Tetragonal AgAuCaGeTe4 from first principles

This crystal was derived from Ag2CdGeTe4 (I-4; itself a constructed crystal) by replacing 50% of the Ag by Au in an ordered pattern, then replacing Cd by Ca.

We optimised the atoms and lattice with plane-wave r2SCAN in our DFT code, keeping the symmetry. We then ran the hybrid HSE06 (VASP) on the result. For comparison we relaxed it with PBEsol (our DFT code).

Computing times, on virtual CPUs of a shared AMD EPYC server
Method | k-points | One run
r2SCAN (our DFT code) | 5×5×5 | 1.8 min on 1 CPU
PBEsol (our DFT code) | 5×5×5 | 64 s on 1 CPU
r2SCAN+D3(BJ) (GPAW) | 5×5×5 | not given
HSE06 (VASP) | 3×3×3 | not given
r2SCAN0 (our DFT code) | 3×3×3 | 2.2 min on 2 CPUs
One run is the wall time to compute the 8-atom cell from scratch, at fixed geometry with those k-points, plus any analysis of its bands, orbitals and charges, which differs between methods. Semilocal runs correct the energies, forces and stresses of HSE06 (VASP) and r2SCAN0 (our DFT code) for a coarse k-mesh, and a single run's time leaves them out.

A machine-learned potential finds that this structure, once disturbed, distorts and gains at least 24 meV per atom. Spin-orbit coupling is left out of the properties listed below, though the crystal holds Te. The HSE06 k-mesh is coarse, which can put its gap about 0.1 eV off.

data_AgAuCaGeTe4
_symmetry_space_group_name_H-M 'I-4'
_symmetry_Int_Tables_number 82
_cell_length_a 6.435
_cell_length_b 6.435
_cell_length_c 13.142
_cell_angle_alpha 90
_cell_angle_beta 90
_cell_angle_gamma 90
loop_
_atom_site_label
_atom_site_fract_x
_atom_site_fract_y
_atom_site_fract_z
Ge1 0 0.5 0.25
Au1 0 0 0
Ag1 0.5 0 0.25
Ca1 0 0 0.5
Te1 0.2158 0.2425 0.1359

Property | r2SCAN | HSE06 | PBEsol
Band gap (eV) | 0.46 | 0.87 | 0.12
Formation energy (eV/atom) | −0.416 | n/a | −0.299
Volume per atom (Å³) | 34.01 | n/a | 32.95
Harmonic-mean electron mass (m_e) | 0.100 | 0.128 | n/a
Harmonic-mean hole mass (m_e) | 0.28 | 0.33 | n/a
Highest TO phonon at Γ (cm⁻¹) | 210 | n/a | 209

In r2SCAN the gap is direct; the valence edge is mainly Te p. r2SCAN0 typically makes a semiconductor's gap 0.7 eV too wide. The hybrid r2SCAN0 in our DFT code disagrees on the band gap, giving 1.80 eV. GAM in the program VASP disagrees on the volume per atom, giving 37.06 Å³.

At 0 K, r2SCAN finds a vibration that is very soft or unstable.